Relaxed surfaces of N3Sc4Al2 (P-3m1)

Miller indices refer to the conventional cell with roughly a = 3.2 Å, c = 14.4 Å. A slab's termination, or an adsorbate's site, needn't be the most stable one. Unless it was free, the lattice is the bulk crystal's, which may come from another functional.

A (01-13) slab (10 Al, 15 N and 20 Sc atoms), relaxed in r2SCAN:
45
Lattice="3.1831 0 0 -1.5916 16.7749 0 0 0 25.5595" pbc="T T F"
Sc 0 9.481 7.526
N 1.592 10.848 7.711
Sc 0 12.547 7.919
N 1.592 14.049 8.007
Al 1.592 7.028 8.171
Sc 0 15.594 8.212
N 0 0.475 8.288
Sc 1.592 1.867 8.448
Al 0 4.747 8.417
Sc 1.592 10.763 9.895
N 0 12.242 10.074
Sc 1.592 13.874 10.239
Al 0 8.262 10.397
N 0 15.433 10.36
Sc 0 0.196 10.55
N 1.592 1.843 10.622
Al 1.592 5.833 10.615
Sc 0 3.263 10.902
Sc 0 12.151 12.254
N 1.592 13.591 12.485
Sc 0 15.234 12.612
Al 1.592 9.603 12.67
N 0 0 12.78
Sc 1.592 1.541 12.948
Al 0 7.171 12.889
N 0 3.184 13.075
Sc 1.592 4.624 13.305
Sc 1.592 13.512 14.657
Al 0 10.942 14.945
N 0 14.932 14.938
Sc 1.592 16.579 15.01
N 1.592 1.342 15.2
Al 1.592 8.513 15.162
Sc 0 2.9 15.32
N 1.592 4.533 15.486
Sc 0 6.011 15.665
Al 1.592 12.027 17.142
Sc 0 14.907 17.112
Sc 1.592 1.181 17.348
N 1.592 16.3 17.272
Al 0 9.747 17.389
N 0 2.726 17.552
Sc 1.592 4.228 17.64
N 0 5.927 17.849
Sc 1.592 7.294 18.034

A (01-12) slab (8 Al, 12 N and 16 Sc atoms), relaxed in r2SCAN:
36
Lattice="3.1831 0 0 0 15.6013 0 0 0 25.1197" pbc="T T F"
Sc 1.592 11.155 7.589
N 0 12.49 7.942
Al 0 8.764 8.159
Sc 1.592 14.106 8.412
N 0 15.571 8.732
Sc 1.592 1.453 9.153
N 0 3.065 9.471
Sc 1.592 4.415 9.822
Sc 0 12.063 10.088
Al 0 7.154 10.181
Al 1.592 9.578 10.293
N 1.592 13.491 10.514
Sc 0 15.06 10.914
N 1.592 0.977 11.263
Sc 0 2.467 11.659
N 1.592 4.067 11.984
Sc 0 5.445 12.446
Al 1.592 7.993 12.473
Al 0 10.531 12.646
Sc 1.592 13.079 12.674
N 0 14.457 13.136
Sc 1.592 0.456 13.461
N 0 1.946 13.857
Sc 1.592 3.464 14.206
N 0 5.033 14.606
Al 0 8.946 14.827
Al 1.592 11.369 14.939
Sc 1.592 6.46 15.031
Sc 0 14.109 15.298
N 1.592 15.459 15.649
Sc 0 1.47 15.966
N 1.592 2.953 16.387
Sc 0 4.418 16.708
Al 1.592 9.76 16.961
N 1.592 6.034 17.178
Sc 0 7.369 17.531

A (0001) slab (2 Al, 3 N and 4 Sc atoms), relaxed in r2SCAN:
9
Lattice="3.1831 0 0 -1.5916 2.7567 0 0 0 27.3698" pbc="T T F"
Al 1.592 0.919 7.487
Sc 0 0 9.877
N 0 1.838 11.043
Sc 1.592 0.919 12.419
N 0 0 13.685
Sc 0 1.838 14.951
N 1.592 0.919 16.326
Sc 0 0 17.493
Al 0 1.838 19.883

A (01-15) slab (12 Al, 18 N and 24 Sc atoms), relaxed in r2SCAN:
54
Lattice="3.1831 0 0 -1.5916 20.0745 0 0 0 26.1086" pbc="T T F"
Sc 0 2.631 7.418
N 1.592 1.275 7.573
Sc 1.592 19.705 7.875
N 0 18.158 8.01
Al 1.592 10.018 8.156
Sc 1.592 16.655 8.246
N 0 14.924 8.435
Sc 1.592 13.515 8.568
Al 0 7.71 8.795
Sc 1.592 4.739 9.398
N 0 3.248 9.474
Sc 1.592 1.569 9.837
N 0 0.016 9.993
Al 0 11.449 10.037
Sc 0 18.524 10.216
N 1.592 16.886 10.405
Sc 0 15.387 10.549
Al 1.592 9.118 10.753
N 1.592 5.114 11.534
Sc 0 6.595 11.513
Al 1.592 13.137 11.684
Sc 0 3.469 11.846
N 1.592 1.907 12.037
Sc 0 0.347 12.228
Sc 1.592 17.307 12.544
N 0 18.776 12.46
Al 0 10.883 12.652
Al 0 14.87 13.457
N 0 6.977 13.648
Sc 1.592 8.445 13.565
Sc 1.592 5.331 13.881
N 0 3.771 14.071
Sc 1.592 2.209 14.263
Al 1.592 12.616 14.425
N 0 0.564 14.574
Sc 0 19.158 14.596
Al 1.592 16.635 15.356
Sc 0 10.366 15.56
N 1.592 8.867 15.703
Sc 0 7.229 15.892
N 1.592 5.662 16.116
Al 0 14.304 16.072
Sc 0 4.109 16.272
N 1.592 2.43 16.634
Sc 0 0.939 16.711
Al 0 18.043 17.313
Sc 1.592 12.237 17.541
N 0 10.829 17.673
Sc 1.592 9.098 17.862
Al 1.592 15.734 17.952
N 0 7.595 18.099
Sc 1.592 6.048 18.233
N 0 4.403 18.535
Sc 1.592 3.048 18.691
